Relaxed point defects in ThZr2N4 (Pnma)

Each is one defect in a periodic cell, named by the atoms that it adds and removes. Nearby atoms may have rearranged, and its site needn't be the most stable one. Unless it was free, the lattice is the bulk crystal's, which may come from another functional.

One N vacancy (N47Th12Zr24, net moment 0.3 μB), relaxed in r2SCAN:
83
Lattice="0 -9.9508 0 -9.8419 -3.3169 0 -19.6838 -9.9508 -11.5522" pbc="T T T"
N -23.356 -19.021 -11.277
N -23.345 -15.759 -11.261
N -23.349 -12.491 -11.286
N -20.483 -19.068 -10.645
N -20.471 -15.769 -10.642
N -20.494 -12.434 -10.64
Zr -25.388 -19.072 -10.263
Zr -18.935 -17.414 -10.342
Zr -25.352 -15.76 -10.328
Zr -18.942 -14.099 -10.319
Zr -25.389 -12.437 -10.263
Zr -18.943 -10.785 -10.324
Th -22.188 -10.779 -9.766
Th -22.171 -17.406 -9.74
Th -22.181 -14.111 -9.74
N -17.62 -15.75 -9.522
N -17.632 -12.439 -9.532
N -17.62 -9.13 -9.527
N -24.769 -20.733 -9.108
N -24.855 -17.412 -9.067
N -24.831 -14.1 -9.071
N -19.907 -17.414 -8.258
N -19.935 -14.107 -8.278
N -19.932 -10.773 -8.28
N -22.546 -19.075 -7.813
N -22.55 -15.756 -7.801
N -22.549 -12.436 -7.81
Th -17.251 -14.094 -7.551
Th -17.27 -10.792 -7.573
Th -17.311 -17.408 -7.539
Zr -20.421 -12.441 -7.08
Zr -20.438 -15.755 -7.033
Zr -14.001 -14.098 -6.994
Zr -14.003 -10.797 -7.008
Zr -20.442 -9.124 -7.042
Zr -14 -7.451 -7.007
N -15.541 -15.777 -6.683
N -15.534 -12.427 -6.671
N -15.585 -9.111 -6.732
N -18.424 -15.758 -6.121
N -18.419 -12.437 -6.14
N -18.417 -9.124 -6.118
N -11.122 -14.1 -5.414
N -11.115 -10.789 -5.44
N -11.112 -7.454 -5.442
N -14.023 -14.105 -4.872
N -14.042 -10.691 -4.833
N -14.038 -7.55 -4.831
Zr -15.613 -9.12 -4.674
Zr -15.572 -15.759 -4.538
Zr -9.128 -14.096 -4.487
Zr -15.571 -12.436 -4.529
Zr -9.103 -10.786 -4.496
Zr -9.104 -7.464 -4.509
Th -12.226 -9.123 -4.097
Th -12.301 -12.434 -4.004
Th -12.298 -5.812 -4.012
N -7.006 -10.779 -3.724
N -6.999 -7.443 -3.692
N -6.997 -4.173 -3.693
N -9.622 -12.438 -3.276
N -9.646 -9.119 -3.297
N -9.63 -5.813 -3.269
N -4.696 -9.117 -2.52
N -4.712 -2.495 -2.514
N -11.942 -14.098 -2.066
N -11.959 -10.775 -2.097
N -11.964 -7.471 -2.095
Th -7.368 -12.45 -1.763
Th -7.391 -9.115 -1.757
Th -7.493 -5.809 -1.777
Zr -4.215 -10.782 -1.314
Zr -10.643 -12.438 -1.232
Zr -10.688 -9.126 -1.227
Zr -4.133 -7.6 -1.17
Zr -10.695 -5.806 -1.218
Zr -4.137 -4.015 -1.173
N -9.121 -10.775 -0.91
N -9.133 -7.471 -0.898
N -9.125 -4.148 -0.899
N -6.206 -10.782 -0.358
N -6.184 -7.446 -0.404
N -6.183 -4.169 -0.405
